Relaxed crystal structures

Ca7Bi2TeI6 (P-31m), relaxed in HSE06:
{"group": "P-31m", "cell": {"a": 8.001, "c": 11.158}, "sites": [["Te", "1a", 0, 0, 0], ["Bi", "2c", "1/3", "2/3", 0], ["Ca", "6k", 0.3367, 0, 0.1501], ["I", "6k", 0.6852, 0, 0.3304], ["Ca", "1b", 0, 0, 0.5]]}

Ca5Bi2Mg2TeI6 (P3m1), relaxed in HSE06:
{"group": "P3m1", "cell": {"a": 4.638, "c": 34.062}, "sites": [["Mg", "1c", "2/3", "1/3", 0.0287], ["Mg", "1b", "1/3", "2/3", 0.9717], ["Bi", "1b", "1/3", "2/3", 0.059], ["Bi", "1c", "2/3", "1/3", 0.9414], ["Ca", "1a", 0, 0, 0.115], ["Ca", "1a", 0, 0, 0.8853], ["I", "1c", "2/3", "1/3", 0.1647], ["I", "1b", "1/3", "2/3", 0.8357], ["I", "1b", "1/3", "2/3", 0.2861], ["Ca", "1a", 0, 0, 0.3361], ["I", "1c", "2/3", "1/3", 0.386], ["I", "1b", "1/3", "2/3", 0.508], ["Ca", "1a", 0, 0, 0.5577], ["Te", "1c", "2/3", "1/3", 0.6109], ["Ca", "1b", "1/3", "2/3", 0.664], ["I", "1a", 0, 0, 0.7137]]}
